Relaxed structures: GaAs/GaP on In0.1875Al0.8125P(001)

Each layer is strained to the substrate's lattice, and an alloy is one quasirandom cell.

Bulk GaP, strained in its (001) plane (GaP), relaxed in r2SCAN+rVV10:
{"group": "I-4m2", "cell": {"a": 3.919, "c": 5.336}, "sites": [["Ga", "2d", 0, 0.5, 0.75], ["P", "2b", 0, 0, 0.5]]}

A superlattice of the two layers (6 As, 12 Ga and 6 P atoms), relaxed in r2SCAN:
24
Lattice="3.9188 0 0 0 3.9188 0 0 0 33.2429" pbc="T T T"
Ga 0 0 0.698
As 1.959 0 2.135
Ga 1.959 1.959 3.569
As 0 1.959 5.004
Ga 0 0 6.44
As 1.959 0 7.875
Ga 1.959 1.959 9.311
As 0 1.959 10.746
Ga 0 0 12.181
As 1.959 0 13.617
Ga 1.959 1.959 15.053
As 0 1.959 16.485
Ga 0 0 17.921
P 1.959 0 19.255
Ga 1.959 1.959 20.592
P 0 1.959 21.926
Ga 0 0 23.26
P 1.959 0 24.594
Ga 1.959 1.959 25.929
P 0 1.959 27.264
Ga 0 0 28.599
P 1.959 0 29.934
Ga 1.959 1.959 31.27
P 0 1.959 32.607
